Relaxed structures: CaNiAsN

Films of CaNiAsN with (100) faces were cut to different thicknesses. Each has the bulk's composition, and bare surfaces. Indices refer to the conventional cell of the ordered crystal (P4/nmm). The in-plane lattice was held at the bulk's, and all atoms relaxed.

CaNiAsN (P4/nmm), relaxed in PBEsol:
{"group": "P4/nmm", "origin": 2, "cell": {"a": 3.668, "c": 8.636}, "sites": [["As", "2c", 0.25, 0.25, 0.1607], ["Ca", "2c", 0.25, 0.25, 0.6373], ["N", "2c", 0.25, 0.25, 0.3698], ["Ni", "2a", 0.25, 0.75, 0]]}

CaNiAsN (P4/nmm), relaxed in r2SCAN+rVV10:
{"group": "P4/nmm", "origin": 2, "cell": {"a": 3.675, "c": 8.647}, "sites": [["As", "2c", 0.25, 0.25, 0.1604], ["Ca", "2c", 0.25, 0.25, 0.638], ["N", "2c", 0.25, 0.25, 0.3686], ["Ni", "2a", 0.25, 0.75, 0]]}

The (100) surface of CaNiAsN (P4/nmm), 3.7 Å film, relaxed in r2SCAN:
8
Lattice="3.6912 0 0 0 8.6629 0 0 0 14.8338" pbc="T T F"
As 1.846 7.207 6.322
Ca 1.846 3.146 6.719
Ni 0 8.391 6.736
N 1.846 5.47 6.782
Ni 1.846 0.272 8.098
N 0 3.193 8.052
Ca 0 5.517 8.115
As 0 1.456 8.512

The (100) surface of CaNiAsN (P4/nmm), 3.7 Å film, relaxed in PBEsol:
8
Lattice="3.6678 0 0 0 8.6362 0 0 0 14.8338" pbc="T T F"
As 1.834 7.182 6.316
Ca 1.834 3.134 6.723
Ni 0 8.372 6.733
N 1.834 5.441 6.785
N 0 3.195 8.049
Ni 1.834 0.264 8.1
Ca 0 5.503 8.111
As 0 1.454 8.518

The (100) surface of CaNiAsN (P4/nmm), 3.7 Å film, relaxed in r2SCAN+rVV10:
8
Lattice="3.675 0 0 0 8.646 0 0 0 14.8338" pbc="T T F"
As 1.838 7.193 6.317
Ca 1.838 3.135 6.714
Ni 0 8.382 6.731
N 1.838 5.457 6.776
Ni 1.838 0.264 8.103
N 0 3.189 8.058
Ca 0 5.511 8.12
As 0 1.453 8.517

The (100) surface of CaNiAsN (P4/nmm), 5.5 Å film, relaxed in r2SCAN:
12
Lattice="3.6912 0 0 0 8.6629 0 0 0 16.6675" pbc="T T F"
As 1.846 7.208 6.341
Ca 1.846 3.281 6.723
N 1.846 5.489 6.679
Ni 0 8.41 6.719
Ni 1.846 0.072 8.334
As 0 1.384 8.334
N 0 3.261 8.334
Ca 0 5.692 8.334
Ca 1.846 3.281 9.944
Ni 0 8.41 9.949
N 1.846 5.489 9.988
As 1.846 7.208 10.326

The (100) surface of CaNiAsN (P4/nmm), 5.5 Å film, relaxed in PBEsol:
12
Lattice="3.6678 0 0 0 8.6362 0 0 0 16.6675" pbc="T T F"
As 1.834 7.184 6.341
Ca 1.834 3.273 6.734
N 1.834 5.462 6.69
Ni 0 8.395 6.717
Ni 1.834 0.056 8.334
As 0 1.382 8.334
N 0 3.262 8.334
Ca 0 5.676 8.334
Ca 1.834 3.273 9.934
N 1.834 5.462 9.978
Ni 0 8.395 9.95
As 1.834 7.184 10.327

The (100) surface of CaNiAsN (P4/nmm), 5.5 Å film, relaxed in r2SCAN+rVV10:
12
Lattice="3.675 0 0 0 8.646 0 0 0 16.6675" pbc="T T F"
As 1.838 7.195 6.341
Ca 1.838 3.268 6.719
N 1.838 5.477 6.68
Ni 0 8.405 6.712
Ni 1.838 0.061 8.334
As 0 1.382 8.334
N 0 3.256 8.334
Ca 0 5.681 8.334
Ca 1.838 3.268 9.948
N 1.838 5.477 9.987
Ni 0 8.405 9.956
As 1.838 7.195 10.327

The (100) surface of CaNiAsN (P4/nmm), 7.3 Å film, relaxed in r2SCAN:
16
Lattice="3.6912 0 0 0 8.6629 0 0 0 18.5013" pbc="T T F"
As 1.846 7.127 6.326
Ca 1.846 3.189 6.749
N 1.846 5.414 6.735
Ni 0 8.336 6.653
As 0 1.318 8.307
N 0 3.157 8.252
Ca 0 5.577 8.3
Ni 1.846 8.64 8.274
Ni 0 0.022 10.227
Ca 1.846 3.086 10.201
N 1.846 5.506 10.249
As 1.846 7.345 10.194
Ni 1.846 0.327 11.849
N 0 3.249 11.767
Ca 0 5.474 11.753
As 0 1.536 12.175

The (100) surface of CaNiAsN (P4/nmm), 7.3 Å film, relaxed in PBEsol:
16
Lattice="3.6678 0 0 0 8.6362 0 0 0 18.5013" pbc="T T F"
As 1.834 7.108 6.334
Ni 0 8.325 6.662
Ca 1.834 3.185 6.762
N 1.834 5.392 6.754
As 0 1.322 8.313
N 0 3.164 8.254
Ca 0 5.561 8.309
Ni 1.834 8.611 8.283
Ni 0 0.025 10.218
Ca 1.834 3.075 10.192
N 1.834 5.472 10.248
As 1.834 7.314 10.189
N 0 3.244 11.748
Ca 0 5.451 11.739
Ni 1.834 0.311 11.839
As 0 1.528 12.167

The (100) surface of CaNiAsN (P4/nmm), 7.3 Å film, relaxed in r2SCAN+rVV10:
16
Lattice="3.675 0 0 0 8.646 0 0 0 18.5013" pbc="T T F"
As 1.838 7.116 6.33
Ca 1.838 3.18 6.746
N 1.838 5.404 6.736
Ni 0 8.334 6.653
As 0 1.32 8.313
N 0 3.157 8.259
Ca 0 5.569 8.308
Ni 1.838 8.622 8.277
Ni 0 0.024 10.224
Ca 1.838 3.077 10.194
N 1.838 5.489 10.242
As 1.838 7.326 10.189
Ni 1.838 0.312 11.848
N 0 3.242 11.765
Ca 0 5.466 11.756
As 0 1.53 12.171
